Relaxed structures: amorphous Si83Sr17 oxynitride with 83% N

A learned potential made each cell by melting and quenching, and DFT then relaxed it at 0 K.

A cell of the glass, with its volume free (N48O10Si37Sr8), relaxed in r2SCAN+rVV10:
103
Lattice="10.8742 0 0 0 10.8742 0 0 0 10.8742" pbc="T T T"
Si 1.986 10.61 0.001
N 3.874 2.543 0.098
Si 4.262 4.167 0.101
N 0.203 4.922 0.104
Si 4.218 8.634 0.234
Sr 5.817 0.771 0.348
O 0.926 9.414 0.403
N 8.368 6.077 0.511
Si 1.394 7.841 0.711
N 9.742 2.592 0.962
Si 6.846 5.348 1.148
Si 10.084 6.026 1.072
Sr 9.392 9.918 1.248
O 5.082 9.502 1.268
N 2.277 0.547 1.396
Si 2.902 2.09 1.422
Si 0.142 3.739 1.376
N 3.107 7.733 1.378
N 3.903 4.848 1.577
N 0.006 7.428 1.563
N 1.695 3.312 1.82
N 7.621 1.11 2.191
Si 8.383 2.56 2.203
N 7.484 4.178 2.191
Si 4.102 6.403 2.171
N 5.924 6.554 2.175
N 10.225 4.931 2.429
O 7.776 8.728 2.412
N 3.876 2.345 2.901
Si 2.912 4.125 2.876
Sr 3.446 9.898 2.991
Si 7.113 7.458 3.101
Si 8.726 4.815 3.261
N 3.26 5.848 3.594
N 8.45 6.436 3.819
N 8.799 3.238 3.884
Sr 0.297 6.901 3.972
Sr 7.569 10.544 4.16
Sr 6.125 3.044 4.267
Si 3.178 2.053 4.449
N 2.229 3.478 4.384
N 6.798 7.998 4.789
N 2.213 0.609 4.934
O 10.533 1.709 4.949
N 5.014 10.174 5.068
N 9.553 8.906 5.16
Si 3.382 6.133 5.268
Si 8.443 7.534 5.254
Si 9.196 2.574 5.376
N 3.88 7.753 5.458
Si 5.445 8.609 5.587
O 7.989 1.564 5.767
N 4.259 1.801 5.792
N 1.694 5.795 5.787
Si 3.739 0.154 5.863
Si 0.914 1.3 5.866
Si 2.241 4.112 5.914
N 6.82 4.674 6.074
N 3.912 4.708 6.225
N 9.544 3.85 6.572
Si 10.374 9.473 6.593
N 8.746 6.642 6.702
N 1.317 2.872 6.781
N 0.18 0.191 7.013
Si 8.214 4.975 6.961
Si 5.473 4.648 7.102
N 0.32 7.928 7.119
Si 3.651 8.367 7.104
N 3.047 9.968 7.135
Si 1.354 6.576 7.289
N 5.418 8.591 7.342
Sr 6.351 1.02 7.491
Si 0.017 3.702 7.68
Si 9.655 7.589 7.835
N 9.211 9.251 7.879
N 2.834 7.155 7.955
N 5.319 6.016 8.128
N 5.679 3.349 8.239
N 0.789 5.202 8.245
Sr 3.277 2.72 8.524
Si 5.904 7.558 8.621
O 4.395 0.716 8.696
Si 0.171 0.847 8.668
N 8.033 4.906 8.735
Si 3.18 10.577 8.742
N 10.573 2.557 8.938
Si 3.909 6.329 9.051
Si 8.514 10.224 9.061
O 7.401 7.526 9.195
N 1.697 0.507 9.323
O 9.772 6.924 9.301
Si 6.815 3.837 9.371
N 7.003 10.378 9.517
N 9.707 0.418 9.729
Si 8.323 6.277 9.702
N 3.123 5.01 9.819
O 7.778 2.524 9.89
Si 1.374 5.442 9.888
N 4.797 7.518 9.968
Si 9.373 2.154 10.177
O 1.496 7.053 10.169
N 3.25 9.667 10.166
N 5.98 4.584 10.728

A cell of the glass, with its volume free (N46O10Si36Sr7), relaxed in r2SCAN+rVV10:
99
Lattice="10.7441 0 0 0 10.7441 0 0 0 10.7441" pbc="T T T"
N 6.665 8.197 0.03
N 10.637 0.55 0.375
Si 8.412 8.615 0.363
N 4.155 9.006 0.737
Si 9.048 5.73 0.832
N 7.298 5.699 0.924
Si 3.326 7.449 1.031
N 1.133 4.498 1.1
N 9.412 7.354 1.062
Si 6.269 7.089 1.271
Sr 1.963 1.799 1.443
N 5.759 3.894 1.501
N 8.355 9.945 1.547
O 4.102 0.995 1.576
Sr 6.64 1.575 1.592
N 1.878 7.902 1.721
Si 9.867 0.125 1.781
N 4.692 6.555 1.756
Si 4.251 10.224 2.035
N 8.946 4.363 2.191
Si 7.217 4.603 2.299
Si 4.809 4.99 2.517
O 7.019 7.803 2.573
O 0.19 9.883 2.633
Si 1.644 4.567 2.671
Si 7.267 9.409 2.808
N 9.422 1.443 2.926
O 3.314 4.45 2.925
Si 1.503 8.91 2.976
N 5.752 10.199 3.018
N 2.921 9.954 3.248
Si 9.774 3.183 3.27
O 1.196 5.913 3.48
N 0.793 3.321 3.556
N 6.27 5.147 3.579
Sr 9.454 7.301 3.635
N 8.237 9.647 4.209
Si 8.684 0.635 4.367
N 7.218 1.475 4.481
N 1.036 8.182 4.538
Si 5.941 0.421 4.633
Si 3.558 10.547 4.682
N 4.416 1.182 4.851
N 9.484 3.822 4.906
Si 1.613 6.445 4.95
Si 6.495 5.877 5.174
Si 0.444 3.634 5.311
N 7.399 7.299 5.333
O 4.852 5.695 5.476
N 9.858 0.462 5.619
Si 7.509 8.936 5.672
N 1.316 5.017 5.918
N 2.794 7.175 5.861
N 6.079 9.917 5.89
Si 1.947 8.63 6.001
N 3.343 9.696 6.107
N 7.093 4.792 6.296
Sr 5.276 3.107 6.443
Si 8.537 4.038 6.383
N 0.51 2.57 6.588
Si 4.139 6.559 6.669
Si 10.172 9.921 6.768
Si 9.865 1.682 6.856
Si 4.957 9.252 7.038
N 8.575 9.274 7.033
N 0.855 9.146 7.147
N 8.389 2.525 7.169
Sr 2.142 0.821 7.271
N 5.176 7.648 7.308
O 2.838 3.172 7.548
Si 2.029 4.638 7.503
O 9.448 4.882 7.554
N 3.445 5.556 7.825
N 10.109 0.436 8.161
Sr 7.489 6.764 8.171
Si 8.574 10.203 8.567
N 4.66 1.837 8.681
N 5.144 9.844 8.662
N 7.472 0.738 8.833
Si 8.14 2.36 8.927
N 1.037 4.843 8.936
Si 10.161 4.352 8.96
Si 5.745 0.673 9.128
Si 3.228 2.6 9.141
N 9.832 2.722 9.393
Si 4.047 5.496 9.427
N 1.837 1.669 9.578
N 5.674 5.56 9.593
N 9.022 9.014 9.627
Si 0.158 1.386 9.69
N 7.178 3.152 10.018
N 3.356 4.006 10.107
O 9.405 5.311 10.06
Sr 0.675 8.362 10.192
Si 5.404 9.291 10.313
N 2.885 6.491 10.378
Si 1.942 4.951 10.472
Si 6.335 4.427 10.611
O 5.876 0.083 10.704

A cell of the glass, with its volume free (N48O9Si37Sr7), relaxed in r2SCAN+rVV10:
101
Lattice="10.8117 0 0 0 10.8117 0 0 0 10.8117" pbc="T T T"
Si 8.538 5.53 0.314
Si 0.12 9.665 0.261
N 7.263 10.18 0.319
O 10.198 6.045 0.37
Si 6.882 1.011 0.565
N 5.299 8.294 0.618
N 3.531 10.448 0.64
Sr 0.534 3.642 0.843
Si 2.32 0.829 0.863
N 8.664 3.958 0.87
Si 5.593 6.535 0.852
Si 0.716 6.866 0.943
N 3.113 2.433 1.049
N 2.19 5.915 0.99
N 8.508 1.336 1.242
N 7.324 6.357 1.312
O 5.568 1.265 1.424
N 9.665 9.269 1.363
N 0.942 10.771 1.443
Si 8.397 10.404 1.531
Si 4.263 9.274 1.649
Si 4.494 2.29 2.065
N 4.788 5.915 2.317
Si 3.141 6.426 2.396
N 3.375 8.106 2.535
O 5.523 3.416 2.611
N 0.368 7.232 2.576
Si 10.039 8.431 2.873
Si 0.306 0.292 2.965
Si 7.37 6.643 3.043
N 7.648 10.355 3.047
O 3.715 1.63 3.316
N 0.402 1.869 3.269
N 4.722 9.951 3.28
Sr 8.658 3.19 3.358
Si 5.451 4.814 3.448
N 0.202 4.512 3.519
N 8.66 7.705 3.519
N 6.203 7.821 3.611
N 2.418 6.03 3.886
Si 0.717 6.112 3.922
Si 4.552 8.316 3.858
Si 7.465 8.886 3.916
N 10.486 9.84 3.918
N 7.078 5.232 4.03
Si 0.945 3.165 4.109
Si 4.39 0.472 4.262
Si 7.42 0.423 4.561
N 5.929 1.216 4.759
N 4.5 4.796 4.811
N 8.866 1.14 5.102
Si 3.459 6.189 5.293
N 0.243 6.914 5.343
N 2.02 2.952 5.362
N 4.022 7.785 5.377
N 7.736 9.654 5.416
Si 9.437 10.33 5.366
N 3.297 0.175 5.514
Sr 1.745 9.025 5.743
Si 3.428 3.915 5.784
Si 7.408 5.089 5.887
N 9.102 4.97 6.06
Si 5.827 2.154 6.232
O 6.704 3.579 6.156
Si 2.69 1.521 6.32
Si 9.788 6.471 6.279
N 4.169 2.592 6.57
N 2.907 5.299 6.652
N 10.24 9.974 6.754
Sr 5.815 8.905 7.022
N 6.838 6.216 7.052
N 6.499 1.2 7.412
N 1.457 1.346 7.476
Sr 9.026 1.352 7.749
Sr 0.917 4.145 7.685
N 9.353 7.409 7.68
O 0.977 8.116 8.029
Si 10.31 8.892 8.003
Sr 5.163 4.721 8.196
Si 7.801 6.831 8.365
Si 1.324 0.352 8.829
Si 5.886 1.169 8.934
N 2.605 9.872 8.943
N 7.067 8.118 9.097
Si 1.969 8.286 9.329
N 5.474 10.265 9.317
N 4.236 1.576 9.369
O 2.862 6.946 9.356
N 10.654 10.191 9.387
O 8.137 5.665 9.534
N 2.606 4.158 9.616
O 9.813 2.614 9.659
Si 3.903 10.674 9.763
N 7.037 1.987 9.992
Si 3.034 2.598 10.069
N 1.726 1.402 10.157
Si 6.352 9.057 10.238
Si 3.194 5.616 10.341
N 4.869 5.597 10.474
Si 8.601 2.586 10.731
N 1.035 8.249 10.793

A cell of the glass, with its volume free (N48O10Si37Sr8), relaxed in r2SCAN+rVV10:
103
Lattice="10.7797 0 0 0 10.7797 0 0 0 10.7797" pbc="T T T"
N 6.848 1.237 0.01
N 5.7 9.1 0.087
N 0.345 3.961 0.236
N 8.603 9.985 0.275
Si 5.422 2.38 0.433
Si 7.371 4.957 0.432
N 3.01 4.361 0.475
Si 1.488 5.252 0.518
Si 9.977 8.883 0.479
N 1.584 1.676 0.768
N 5.806 4.12 0.826
Si 6.323 7.584 0.833
Si 1.86 10.76 0.921
N 9.414 1.832 1.212
O 0.143 10.263 1.187
Si 0.224 2.665 1.352
Si 4.391 5.043 1.406
N 8.713 5.04 1.522
Si 9.3 0.18 1.567
N 0.874 6.209 1.714
N 5.06 6.699 1.756
N 9.586 7.867 1.789
O 4.948 1.93 2
Si 9.966 6.151 2.002
N 6.98 8.22 2.348
O 2.594 10.301 2.288
Sr 5.27 10.333 2.325
Sr 2.563 7.781 2.69
O 3.391 5.126 2.786
Si 8.534 8.733 2.912
N 0.318 2.964 3.004
N 8.755 10.41 3.003
Sr 8.157 2.858 3.207
Si 5.755 7.441 3.279
Si 4.851 2.41 3.621
N 9.928 5.57 3.668
N 5.919 3.668 3.774
N 4.731 8.566 3.995
Si 0.002 4.117 4.147
Sr 1.67 0.843 4.188
O 5.478 0.981 4.227
N 3.289 2.718 4.225
Si 2.953 4.362 4.171
N 6.453 6.406 4.403
N 9.015 8.097 4.447
Si 5.723 4.901 4.816
Si 9.266 6.448 4.922
N 1.403 4.762 4.962
O 9.646 3.551 5.221
N 4.065 5.219 5.226
N 7.975 1.407 5.291
N 2.212 7.479 5.292
Si 6.392 0.97 5.648
Si 4.759 9.178 5.598
Si 9.968 8.625 5.746
N 0.553 9.688 5.78
N 3.302 10.032 5.919
Si 1.229 6.198 5.989
Si 7.219 6.432 5.969
Si 3.567 6.633 5.999
N 6.219 10.037 6.136
Si 8.989 2.352 6.189
N 10.445 6.908 6.165
Si 2.067 8.96 6.3
N 6.524 4.913 6.353
O 4.692 7.672 6.487
N 5.534 2.086 6.625
N 10.433 1.582 6.838
N 9.114 9.592 6.896
Si 10.481 10.649 6.997
Sr 3.333 3.53 7.114
N 7.354 7.589 7.176
Si 7.397 9.313 7.215
Si 6.35 3.414 7.284
N 2.527 5.938 7.265
N 8.005 3.033 7.429
N 1.807 8.374 7.959
Sr 3.999 0.645 8.057
N 10.12 4.531 8.254
N 0.698 0.019 8.431
O 5.381 3.993 8.443
Si 0.258 1.672 8.548
O 4.627 9.4 8.537
Sr 5.566 6.364 8.608
Si 8.922 3.498 8.727
Sr 9.399 6.882 8.71
O 7.259 10.001 8.718
Si 2.339 6.87 8.768
N 1.579 2.814 8.955
Si 1.234 9.375 9.239
N 9.57 1.975 9.349
Si 0.591 4.276 9.306
N 1.321 5.791 9.633
N 3.583 7.266 9.853
N 0.033 8.447 9.947
Si 4.094 8.881 9.927
N 4.12 1.978 10.238
N 7.981 3.725 10.153
Si 7.04 10.243 10.312
N 2.531 9.855 10.374
Si 8.411 2.088 10.601
Si 2.661 2.722 10.567
N 7.117 6.532 10.554

A cell of the glass, with its volume free (N48O10Si37Sr8), relaxed in r2SCAN+rVV10:
103
Lattice="10.9157 0 0 0 10.9157 0 0 0 10.9157" pbc="T T T"
O 1.901 3.595 0.092
O 3.229 5.881 0.072
Si 4.815 6.245 0.169
Sr 10.891 2.136 0.287
N 5.217 10.398 0.337
Si 3.408 2.939 0.425
Si 1.776 5.253 0.387
O 8.301 2.726 0.467
Si 6.033 8.833 0.473
N 5.934 4.861 0.663
N 4.862 7.734 0.849
N 0.886 8.164 0.814
N 3.344 1.296 0.887
Sr 8.398 5.567 0.896
Si 7.632 1.317 1.008
O 10.204 4.039 1.422
Si 4.722 0.561 1.57
N 7.18 8.83 1.732
N 6.178 1.883 1.889
Si 5.547 3.726 1.931
N 3.881 3.791 1.917
N 8.708 0.359 1.973
N 1.55 5.214 2.086
Si 0.256 7.941 2.32
N 10.19 6.517 2.457
Si 8.49 9.623 2.534
N 0.431 1.316 2.644
Si 10.864 4.908 2.571
N 4.988 10.398 2.944
Si 2.794 4.536 3.044
N 10.04 9.11 2.953
Si 6.13 9.113 3.124
Si 9.793 1.054 3.212
N 6.258 3.797 3.487
Si 1.78 1.664 3.581
Si 6.99 2.236 3.553
N 8.721 2.373 3.69
N 7.739 6.175 3.69
N 1.194 8.129 3.819
N 3.298 5.943 3.931
Si 9.374 6.248 3.942
O 5.495 7.828 3.878
N 2.082 3.375 4.047
N 7.542 9.629 4.003
N 3.651 1.452 4.06
N 10.177 4.698 4.185
Si 4.841 0.335 4.458
Si 6.907 5.013 4.477
Si 10.659 8.876 4.628
N 6.524 1.109 4.734
Si 4.57 6.764 4.686
Si 2.17 7.062 4.731
N 9.71 0.107 4.816
Si 9.316 3.44 4.97
N 9.758 7.4 5.149
N 1.505 1.219 5.233
Si 7.875 10.833 5.18
Si 2.905 2.466 5.339
O 5.682 5.735 5.374
O 7.856 4.115 5.542
N 3.497 7.68 5.665
Sr 7.359 7.774 5.788
N 4.787 10.26 5.833
Si 10.888 0.993 5.873
O 1.277 6.312 5.913
N 10.006 2.48 6.215
Si 10.869 7.16 6.447
N 0.26 8.896 6.386
N 3.673 2.998 6.683
Si 3.852 9.007 6.691
N 7.586 10.284 6.73
Sr 6.134 2.636 6.935
Si 5.936 10.182 7.151
N 0.272 0.537 7.529
N 5.359 8.506 7.483
Si 1.026 9.738 7.716
N 2.717 9.693 7.718
N 10.364 6.292 7.784
Si 10.494 2.283 7.903
Sr 2.973 4.958 7.989
N 7.615 7.014 8.064
N 5.49 0.37 8.353
Sr 3.109 1.317 8.376
N 0.598 3.544 8.458
Si 6.175 7.567 8.715
Si 8.977 6.54 8.783
Sr 9.062 10.129 8.847
Si 10.834 5 8.914
N 9.347 1.845 9.012
N 6.94 3.506 9.083
N 0.526 9.048 9.196
N 5.364 6.11 9.418
O 9.249 5.033 9.499
Si 7.959 2.373 9.726
N 6.598 8.945 9.775
Si 6.072 10.701 9.795
N 4.276 3.342 9.925
Si 5.704 4.271 9.876
N 0.814 5.975 10.06
O 9.451 7.509 10.1
Si 0.224 7.743 10.245
N 7.346 0.775 10.345
Sr 2.864 9.215 10.703

A cell of the glass, with its volume free (N46O10Si36Sr7), relaxed in r2SCAN+rVV10:
99
Lattice="10.6659 0 0 0 10.6659 0 0 0 10.6659" pbc="T T T"
Si 8.716 0.5 0.242
O 1.2 2.053 0.389
N 7.223 3.555 0.565
N 9.488 7.853 0.628
N 1.609 8.8 0.65
Si 6.362 2.003 0.783
Sr 5.547 7.645 1.031
Si 0.598 7.301 1.085
O 9.958 0.317 1.235
N 3.21 0.517 1.178
N 7.36 0.661 1.219
Sr 10.173 3.489 1.195
Si 4.017 3.759 1.483
Si 2.098 1.736 1.778
N 10.186 5.722 1.842
O 7.382 6.149 1.779
Si 8.895 6.792 1.817
N 5.145 2.405 1.898
Si 6.601 4.615 1.901
Si 2.217 9.923 1.866
N 4.951 5.103 2
N 2.606 3.244 2.317
N 1.24 0.53 2.743
Si 10.143 0.683 2.817
N 1.366 6.992 2.826
N 6.178 9.334 2.78
Si 7.329 10.553 2.767
N 3.115 9.011 3.104
N 9.56 2.19 3.303
Si 10.646 6.111 3.435
Si 5.234 1.793 3.517
N 7.158 4.067 3.465
N 9.253 7.314 3.488
N 8.979 10.137 3.463
N 6.876 1.244 3.731
Si 4.726 9.493 3.674
Si 8.061 2.558 3.921
O 4.386 0.451 3.973
Si 2.002 8.055 4.021
Sr 3.01 4.905 4.14
Si 9.649 8.78 4.23
O 0.636 8.948 4.439
Sr 6.897 6.853 4.542
N 4.785 2.975 4.643
N 0.417 5.157 4.715
Si 6.21 3.786 4.982
N 5.074 8.51 4.977
N 7.579 2.938 5.568
N 2.598 7.341 5.632
O 5.622 5.078 5.892
O 9.227 8.737 5.852
Sr 7.1 10.398 6.029
Sr 3.359 1.625 6.148
Si 10.1 5.115 6.069
N 8.76 6.079 6.121
Si 3.938 8.481 6.178
N 3.168 9.935 6.65
N 9.875 3.622 6.906
Sr 0.72 9.697 6.919
Si 8.442 2.62 6.979
Si 8.793 7.477 6.954
N 8.884 0.994 7.149
O 7.242 7.98 7.091
Si 2.187 6.569 7.201
Si 4.983 4.963 7.453
N 0.597 5.755 7.519
N 5.343 0.672 7.566
N 3.292 5.344 7.663
N 4.797 8.315 7.706
Si 4.334 9.996 7.934
N 4.626 3.349 7.993
N 7.255 3.003 8.279
Si 10.642 4.188 8.328
O 5.938 5.931 8.309
Si 5.77 2.07 8.447
Si 6.208 7.562 8.354
N 1.785 7.86 8.401
N 9.594 7.705 8.49
N 0.553 0.668 8.657
Si 9.518 0.743 8.678
N 1.46 3.385 8.654
Si 3.141 3.783 8.817
Si 0.387 6.894 8.868
Si 1.376 1.833 9.436
O 3.045 1.752 9.351
N 9.503 4.47 9.521
N 3.692 9.891 9.544
N 8.844 10.083 9.613
Si 8.192 3.415 9.693
N 7.016 7.962 9.759
Si 8.646 8.407 9.828
Si 2.671 8.514 9.885
N 8.986 1.883 9.96
N 5.449 1.555 10.084
Si 3.949 0.709 10.321
N 3.666 7.207 10.332
Si 2.77 5.874 10.443
N 1.069 6.248 10.376
N 3.419 4.31 10.477
